Relaxed surfaces of Er3Ag4Sn4 (Immm)

Miller indices refer to the conventional cell with roughly a = 4.6 Å, b = 7.4 Å, c = 15.2 Å. A slab's termination, or an adsorbate's site, needn't be the most stable one. Unless it was free, the lattice is the bulk crystal's, which may come from another functional.

A (121) slab (16 Ag, 12 Er and 16 Sn atoms), relaxed in r2SCAN with the first 22 atoms held:
44
Lattice="8.7008 0 0 -3.27 10.2921 0 0 0 25.1971" pbc="T T F"
Ag 6.411 2.158 10.436
Sn 7.064 4.839 10.602
Er 2.204 9.392 10.842
Sn 2.699 6.122 10.899
Ag 0.114 6.941 11.002
Er 1.176 3.355 11.2
Ag -1.033 10.061 11.399
Sn 8.353 0.589 11.502
Er 5.578 7.611 11.559
Sn 3.988 1.871 11.799
Ag 4.641 4.553 11.965
Ag -1.114 5.513 13.232
Sn -0.461 8.194 13.399
Er 6.65 2.455 13.638
Sn 3.875 9.477 13.695
Ag 4.56 0.005 13.798
Er 2.351 6.711 13.997
Ag 3.413 3.124 14.195
Sn 0.828 3.944 14.298
Er 1.323 0.674 14.355
Sn 5.164 5.227 14.595
Ag 5.817 7.908 14.761
Sn 5.853 1.637 7.616
Ag 2.066 9.29 7.884
Sn 1.578 2.947 8.067
Ag -1.072 3.631 8.203
Er 0.981 5.962 8.318
Er 8.603 0.158 8.526
Ag 6.523 6.51 8.452
Sn 3.911 7.407 8.566
Sn -0.565 8.725 8.813
Er 4.349 4.143 8.899
Ag 3.424 1.122 9.053
Ag 0.104 8.943 16.144
Er -0.822 5.923 16.298
Sn 4.092 1.34 16.384
Sn -0.384 2.659 16.631
Ag 5.705 3.556 16.745
Er 3.625 9.908 16.671
Er 2.546 4.104 16.879
Ag 4.599 6.435 16.995
Sn 1.949 7.119 17.13
Ag 1.461 0.776 17.313
Sn -2.326 8.429 17.581

A (121) slab with S added as an adsorbate (16 Ag, 12 Er, 1 S and 16 Sn atoms), relaxed in r2SCAN with the first 22 atoms held:
45
Lattice="8.7008 0 0 -3.27 10.2921 0 0 0 25.1971" pbc="T T F"
Sn 5.853 1.637 6.366
Ag 2.066 9.29 6.634
Sn 1.578 2.947 6.817
Ag -1.072 3.631 6.953
Er 0.981 5.962 7.068
Ag 6.523 6.51 7.202
Er 8.603 0.158 7.276
Sn 3.911 7.407 7.316
Er 4.349 4.143 7.649
Sn -0.565 8.725 7.563
Ag 3.424 1.122 7.803
Ag 6.411 2.158 9.186
Sn 7.064 4.839 9.352
Sn 2.699 6.122 9.649
Er 2.204 9.392 9.592
Ag 0.114 6.941 9.752
Er 1.176 3.355 9.95
Ag -1.033 10.061 10.149
Sn 8.353 0.589 10.252
Er 5.578 7.611 10.309
Sn 3.988 1.871 10.549
Ag 4.641 4.553 10.715
Ag -1.022 5.576 12.011
Sn -0.387 8.275 12.193
Er 6.708 2.475 12.348
Sn 3.881 9.443 12.396
Er 2.357 6.713 12.706
Ag 4.614 0.17 12.82
Ag 3.599 3.029 13.041
Sn 0.919 3.914 12.993
Er 1.399 0.718 13.058
Sn 5.212 5.361 13.275
Ag 5.918 8.12 13.703
Ag -0.032 8.957 14.946
Sn -0.431 2.605 15.21
Er -0.772 5.903 15.208
Sn 4.068 1.328 15.365
Ag 5.671 3.576 15.367
Er 3.694 10.077 15.402
Er 2.477 4.126 15.706
Ag 4.663 6.431 15.715
Sn 2.08 7.354 15.811
Ag 1.393 0.775 16.07
Sn -2.362 8.436 16.538
S 0.926 5.573 17.207

A (121) slab with S added as an adsorbate (16 Ag, 12 Er, 1 S and 16 Sn atoms), relaxed in r2SCAN with the first 22 atoms held:
45
Lattice="8.7008 0 0 -3.27 10.2921 0 0 0 25.1971" pbc="T T F"
Sn 5.853 1.637 6.366
Ag 2.066 9.29 6.634
Sn 1.578 2.947 6.817
Ag -1.072 3.631 6.953
Er 0.981 5.962 7.068
Ag 6.523 6.51 7.202
Er 8.603 0.158 7.276
Sn 3.911 7.407 7.316
Er 4.349 4.143 7.649
Sn -0.565 8.725 7.563
Ag 3.424 1.122 7.803
Ag 6.411 2.158 9.186
Sn 7.064 4.839 9.352
Sn 2.699 6.122 9.649
Er 2.204 9.392 9.592
Ag 0.114 6.941 9.752
Er 1.176 3.355 9.95
Ag -1.033 10.061 10.149
Sn 8.353 0.589 10.252
Er 5.578 7.611 10.309
Sn 3.988 1.871 10.549
Ag 4.641 4.553 10.715
Ag -1.077 5.534 12.046
Sn -0.463 8.233 12.153
Er 6.731 2.489 12.384
Sn 3.903 9.468 12.378
Er 2.362 6.771 12.726
Ag 4.571 0.043 12.754
Sn 0.948 3.935 13.029
Er 1.37 0.707 13.078
Ag 3.612 2.931 13.078
Sn 5.133 5.291 13.307
Ag 5.858 8.032 13.734
Ag -0.285 8.712 14.924
Ag 5.713 3.003 15.243
Sn 3.918 1.007 15.323
Sn -0.3 2.703 15.319
Er 3.613 10.106 15.345
Ag 4.004 6.947 15.55
Er -1.603 5.675 15.706
Er 2.756 3.996 15.759
Sn 1.337 6.707 15.763
Ag 1.28 0.681 16.073
Sn -2.625 8.453 16.656
S 4.938 4.797 16.969

A (121) slab (16 Ag, 12 Er and 16 Sn atoms), relaxed in r2SCAN with the first 22 atoms held:
44
Lattice="8.7008 0 0 -3.27 10.2921 0 0 0 25.1971" pbc="T T F"
Sn 5.853 1.637 6.366
Ag 2.066 9.29 6.634
Sn 1.578 2.947 6.817
Ag -1.072 3.631 6.953
Er 0.981 5.962 7.068
Ag 6.523 6.51 7.202
Er 8.603 0.158 7.276
Sn 3.911 7.407 7.316
Er 4.349 4.143 7.649
Sn -0.565 8.725 7.563
Ag 3.424 1.122 7.803
Ag 6.411 2.158 9.186
Sn 7.064 4.839 9.352
Sn 2.699 6.122 9.649
Er 2.204 9.392 9.592
Ag 0.114 6.941 9.752
Er 1.176 3.355 9.95
Ag -1.033 10.061 10.149
Sn 8.353 0.589 10.252
Er 5.578 7.611 10.309
Sn 3.988 1.871 10.549
Ag 4.641 4.553 10.715
Ag -1.072 5.573 11.994
Sn -0.405 8.272 12.206
Er 6.693 2.485 12.374
Sn 3.89 9.458 12.386
Er 2.327 6.744 12.716
Ag 4.615 0.167 12.83
Ag 3.577 3.019 13.03
Sn 0.875 3.885 12.977
Er 1.409 0.722 13.065
Sn 5.155 5.382 13.299
Ag 5.918 8.159 13.761
Er -0.825 5.919 15.039
Ag 0.028 8.946 14.977
Sn -0.403 2.677 15.333
Ag 5.664 3.559 15.345
Sn 4.039 1.325 15.386
Er 3.624 9.907 15.405
Er 2.502 4.101 15.616
Ag 4.593 6.479 15.743
Sn 1.94 7.122 15.85
Ag 1.322 0.694 16.056
Sn -2.294 8.358 16.6

A (121) slab (12 Ag, 9 Er and 12 Sn atoms), relaxed in RPBE with the first 11 atoms held:
33
Lattice="8.8621 0 0 -3.3266 10.4822 0 0 0 22.5325" pbc="T T F"
Ag 6.53 2.193 10.489
Sn 7.192 4.928 10.656
Er 2.26 9.555 10.904
Sn 2.749 6.23 10.961
Ag 0.119 7.066 11.063
Er 1.196 3.414 11.266
Ag -1.053 10.243 11.47
Sn 8.506 0.597 11.572
Er 5.668 7.755 11.629
Sn 4.063 1.9 11.876
Ag 4.725 4.634 12.043
Sn 5.878 1.627 7.642
Ag 2.01 9.393 7.874
Sn 1.52 3.004 8.084
Ag 7.66 3.74 8.089
Ag 6.599 6.522 8.302
Er 0.958 6.068 8.37
Er 8.681 0.179 8.566
Sn 3.963 7.536 8.579
Sn -0.693 8.833 8.836
Er 4.37 4.205 8.926
Ag 3.383 1.096 8.979
Er 6.884 2.622 13.606
Ag -0.991 5.732 13.554
Sn -0.241 8.477 13.697
Er 2.574 6.648 13.967
Sn 3.965 9.774 13.954
Ag 4.655 0.305 14.23
Er 1.435 0.76 14.163
Ag 3.595 3.088 14.443
Sn 0.873 3.824 14.449
Ag 5.918 7.917 14.659
Sn 5.376 5.201 14.891

A (121) slab with N added as an adsorbate (12 Ag, 9 Er, 1 N and 12 Sn atoms), relaxed in RPBE with the first 18 atoms held:
34
Lattice="8.8621 0 0 -3.3266 10.4822 0 0 0 22.5325" pbc="T T F"
Sn 5.878 1.627 6.392
Ag 2.01 9.393 6.624
Sn 1.52 3.004 6.834
Ag 7.66 3.74 6.839
Er 0.958 6.068 7.12
Ag 6.599 6.522 7.052
Er 8.681 0.179 7.316
Sn 3.963 7.536 7.329
Sn -0.693 8.833 7.586
Ag 3.383 1.096 7.729
Er 4.37 4.205 7.676
Ag 6.53 2.193 9.239
Sn 7.192 4.928 9.406
Sn 2.749 6.23 9.711
Er 2.26 9.555 9.654
Ag 0.119 7.066 9.813
Er 1.196 3.414 10.016
Ag -1.053 10.243 10.22
Er 5.8 7.712 10.166
Sn 8.37 0.307 10.397
Sn 4.071 1.947 10.605
Ag 4.693 4.732 10.971
N 0.593 2.975 12.089
Er 7.261 2.88 12.222
Sn 0.055 8.711 12.345
Er 2.968 7.314 12.68
Er 1.643 1.191 12.8
Ag -0.61 6.032 12.791
Ag 5.015 0.415 12.923
Ag -2.61 8.26 13.26
Sn 4.337 10.246 13.279
Sn 1.656 4.428 13.408
Ag 4.116 3.079 13.453
Sn 5.599 5.526 13.562

A (121) slab (12 Ag, 9 Er and 12 Sn atoms), relaxed in RPBE with the first 18 atoms held:
33
Lattice="8.8621 0 0 -3.3266 10.4822 0 0 0 22.5325" pbc="T T F"
Sn 5.878 1.627 6.392
Ag 2.01 9.393 6.624
Sn 1.52 3.004 6.834
Ag 7.66 3.74 6.839
Er 0.958 6.068 7.12
Ag 6.599 6.522 7.052
Er 8.681 0.179 7.316
Sn 3.963 7.536 7.329
Sn -0.693 8.833 7.586
Ag 3.383 1.096 7.729
Er 4.37 4.205 7.676
Ag 6.53 2.193 9.239
Sn 7.192 4.928 9.406
Sn 2.749 6.23 9.711
Er 2.26 9.555 9.654
Ag 0.119 7.066 9.813
Er 1.196 3.414 10.016
Ag -1.053 10.243 10.22
Er 5.739 7.783 10.262
Sn 8.443 0.515 10.364
Sn 4.016 1.966 10.537
Ag 4.792 4.788 10.998
Ag -1.091 5.675 12.288
Er 6.829 2.567 12.367
Sn -0.324 8.418 12.454
Er 2.545 6.628 12.719
Ag 4.575 0.263 12.842
Sn 3.915 9.742 12.759
Er 1.375 0.71 12.935
Ag 3.54 3.071 13.139
Sn 0.822 3.798 13.182
Ag 5.808 7.796 13.371
Sn 5.364 5.099 13.86
